Relaxed point defects in Ti2Zr3Sb3Zn (P63/mcm)

Each is one defect in a periodic cell, named by the atoms that it adds and removes. Nearby atoms may have rearranged, and its site needn't be the most stable one. Unless it was free, the lattice is the bulk crystal's, which may come from another functional.

One Zr vacancy (Sb18Ti12Zn6Zr17), relaxed in r2SCAN+rVV10:
53
Lattice="8.4681 0 -5.6682 -4.2341 7.3336 -5.6682 4.2341 7.3336 5.6682" pbc="T T T"
Zn 4.429 7.334 -8.606
Sb 6.824 2.859 -7.084
Sb -0.972 7.334 -7.082
Zr 1.993 7.334 -7.099
Sb 6.824 11.808 -7.084
Zr 5.358 5.344 -7.039
Zr 5.358 9.323 -7.039
Ti 4.23 2.455 -5.665
Ti 4.23 12.212 -5.665
Ti 8.468 4.893 -5.65
Zn 4.234 7.334 -5.646
Ti 8.468 9.774 -5.65
Zn -3.968 7.334 -5.498
Zr 7.314 1.959 -4.252
Sb 1.642 2.862 -4.262
Zr 3.061 5.396 -4.253
Sb 0.759 7.334 -4.268
Zr 3.061 9.271 -4.253
Sb 1.642 11.805 -4.262
Zr 7.314 12.708 -4.252
Sb 5.872 4.477 -4.236
Zr 6.502 7.334 -4.218
Sb 9.407 7.334 -4.238
Sb 5.872 10.19 -4.236
Ti 4.215 2.44 -2.836
Ti 0.003 4.859 -2.821
Ti 8.482 4.876 -2.849
Zn 4.207 7.334 -2.815
Ti 0.003 9.808 -2.821
Ti 8.482 9.791 -2.849
Ti 4.215 12.227 -2.836
Zr 1.137 1.963 -1.472
Zr 1.137 12.704 -1.472
Sb 6.808 2.857 -1.42
Sb 2.566 4.485 -1.419
Zr 5.375 5.382 -1.413
Sb -1.015 7.334 -1.423
Zr 1.899 7.334 -1.448
Sb 7.594 7.334 -1.426
Zr 10.546 7.334 -1.353
Zr 5.375 9.285 -1.413
Sb 2.566 10.182 -1.419
Sb 6.808 11.81 -1.42
Ti 4.239 2.473 -0.025
Zn 4.187 7.334 0.006
Ti 4.239 12.195 -0.025
Sb 1.672 2.648 1.412
Zr 3.056 5.319 1.415
Zr 6.518 7.334 1.377
Sb 9.403 7.334 1.429
Zr 3.056 9.348 1.415
Sb 1.672 12.019 1.412
Zn 4.234 7.334 2.751

One Ti vacancy (Sb18Ti11Zn6Zr18), relaxed in r2SCAN+rVV10:
53
Lattice="8.4681 0 -5.6682 -4.2341 7.3336 -5.6682 4.2341 7.3336 5.6682" pbc="T T T"
Zn 4.239 7.336 -8.502
Sb 6.829 2.884 -7.088
Zr 5.358 5.378 -7.094
Sb -0.934 7.34 -7.082
Zr 1.959 7.332 -7.096
Zr 5.392 9.292 -7.088
Sb 6.823 11.818 -7.074
Ti 4.252 2.455 -5.668
Ti 0 4.889 -5.66
Zn 4.221 7.341 -5.668
Sb 1.645 2.849 -4.263
Sb 0.944 7.334 -4.263
Sb 5.89 10.188 -4.255
Sb 1.644 11.806 -4.255
Zr 7.337 1.951 -4.243
Sb 5.912 4.472 -4.249
Zr 3.117 5.352 -4.249
Zr 6.489 7.338 -4.243
Sb 9.385 7.312 -4.249
Zr -1.96 7.357 -4.249
Zr 3.098 9.305 -4.241
Zr 7.329 12.698 -4.241
Ti 0 4.889 -2.854
Ti 4.234 2.449 -2.834
Ti 8.468 4.889 -2.815
Zn 4.234 7.328 -2.834
Ti -0.004 9.776 -2.834
Ti 8.472 9.776 -2.834
Ti 4.234 12.223 -2.834
Zr 1.131 1.951 -1.426
Sb 6.823 2.849 -1.405
Sb 2.557 4.472 -1.42
Zr 5.351 5.352 -1.42
Sb -0.917 7.312 -1.42
Zr 1.979 7.338 -1.426
Sb 7.524 7.334 -1.405
Zr 10.428 7.357 -1.42
Zr 5.37 9.305 -1.427
Sb 2.578 10.188 -1.414
Sb 6.824 11.806 -1.414
Zr 1.139 12.698 -1.427
Ti 4.217 2.455 0
Ti 8.468 4.889 -0.008
Zn 4.248 7.341 0
Ti 0 9.758 0
Zn 0 14.652 0
Sb 1.64 2.884 1.42
Zr 3.11 5.378 1.426
Zr 6.509 7.332 1.427
Sb 9.402 7.34 1.414
Zr 3.077 9.292 1.42
Sb 1.645 11.818 1.405
Zn 4.229 7.336 2.834

One Zn vacancy (Sb18Ti12Zn5Zr18), relaxed in r2SCAN+rVV10:
53
Lattice="8.4681 0 -5.6682 -4.2341 7.3336 -5.6682 4.2341 7.3336 5.6682" pbc="T T T"
Zn 4.234 7.334 -8.417
Sb 6.827 2.842 -7.09
Zr 5.381 5.346 -7.064
Sb -0.953 7.334 -7.09
Zr 1.939 7.334 -7.064
Zr 5.381 9.321 -7.064
Sb 6.827 11.825 -7.09
Ti 4.22 2.453 -5.668
Ti 0.014 4.881 -5.668
Zn 4.234 7.334 -5.676
Zr 7.379 1.886 -4.298
Zr -2.057 7.334 -4.298
Zr 7.379 12.781 -4.298
Sb 1.646 2.85 -4.237
Sb 5.905 4.44 -4.244
Zr 3.098 5.366 -4.248
Sb 0.893 7.334 -4.244
Zr 6.506 7.334 -4.248
Sb 9.411 7.334 -4.237
Zr 3.098 9.301 -4.248
Sb 5.905 10.227 -4.244
Sb 1.646 11.817 -4.237
Ti 4.234 2.431 -2.834
Ti -0.012 4.882 -2.834
Ti 8.48 4.882 -2.834
Zn 4.234 7.334 -2.834
Ti -0.012 9.785 -2.834
Ti 8.48 9.785 -2.834
Ti 4.234 12.236 -2.834
Zr 1.089 1.886 -1.371
Sb 6.823 2.85 -1.431
Sb 2.563 4.44 -1.424
Zr 5.37 5.366 -1.42
Sb -0.943 7.334 -1.431
Zr 1.962 7.334 -1.42
Sb 7.575 7.334 -1.424
Zr 10.525 7.334 -1.371
Zr 5.37 9.301 -1.42
Sb 2.563 10.227 -1.424
Sb 6.823 11.817 -1.431
Zr 1.089 12.781 -1.371
Ti 4.248 2.453 0
Ti 0 4.905 0
Ti 8.454 4.881 0
Zn 4.234 7.334 0.008
Ti 0 9.762 0
Sb 1.641 2.842 1.421
Zr 3.087 5.346 1.396
Zr 6.529 7.334 1.396
Sb 9.421 7.334 1.421
Zr 3.087 9.321 1.396
Sb 1.641 11.825 1.421
Zn 4.234 7.334 2.749

One Sb vacancy (Sb17Ti12Zn6Zr18), relaxed in r2SCAN+rVV10:
53
Lattice="8.4681 0 -5.6682 -4.2341 7.3336 -5.6682 4.2341 7.3336 5.6682" pbc="T T T"
Zn 4.358 7.334 -8.601
Sb 6.815 2.857 -7.082
Zr 5.361 5.378 -7.074
Sb -0.842 7.334 -7.059
Zr 2.027 7.334 -7.128
Zr 5.361 9.29 -7.074
Sb 6.815 11.811 -7.082
Ti 4.22 2.457 -5.67
Ti 4.22 12.21 -5.67
Ti 8.458 4.866 -5.636
Zn -4.12 7.334 -5.573
Zn 4.202 7.334 -5.619
Ti 8.458 9.801 -5.636
Sb 1.629 2.844 -4.252
Sb 5.829 4.497 -4.253
Zr 2.971 5.419 -4.255
Zr -1.583 7.334 -4.254
Zr 6.519 7.334 -4.254
Zr 2.971 9.249 -4.255
Sb 5.829 10.17 -4.253
Sb 1.629 11.823 -4.252
Zr 7.311 1.98 -4.244
Sb 9.4 7.334 -4.235
Zr 7.311 12.688 -4.244
Ti 4.22 2.468 -2.858
Zn 4.193 7.334 -2.878
Ti 4.22 12.199 -2.858
Ti -0.023 4.818 -2.808
Ti 8.461 4.88 -2.843
Ti -0.023 9.849 -2.808
Ti 8.461 9.787 -2.843
Zr 1.944 7.334 -1.451
Zr 1.155 1.945 -1.424
Sb 6.794 2.852 -1.414
Sb 2.553 4.49 -1.417
Zr 5.353 5.372 -1.425
Sb -0.897 7.334 -1.436
Sb 7.546 7.334 -1.414
Zr 10.481 7.334 -1.382
Zr 5.353 9.295 -1.425
Sb 2.553 10.177 -1.417
Sb 6.794 11.815 -1.414
Zr 1.155 12.722 -1.424
Ti 4.218 2.514 -0.015
Zn 4.221 7.334 0.002
Ti 4.218 12.153 -0.015
Sb 1.658 2.806 1.422
Zr 3.068 5.368 1.417
Zr 6.514 7.334 1.428
Sb 9.401 7.334 1.405
Zr 3.068 9.3 1.417
Sb 1.658 11.861 1.422
Zn 4.236 7.334 2.819
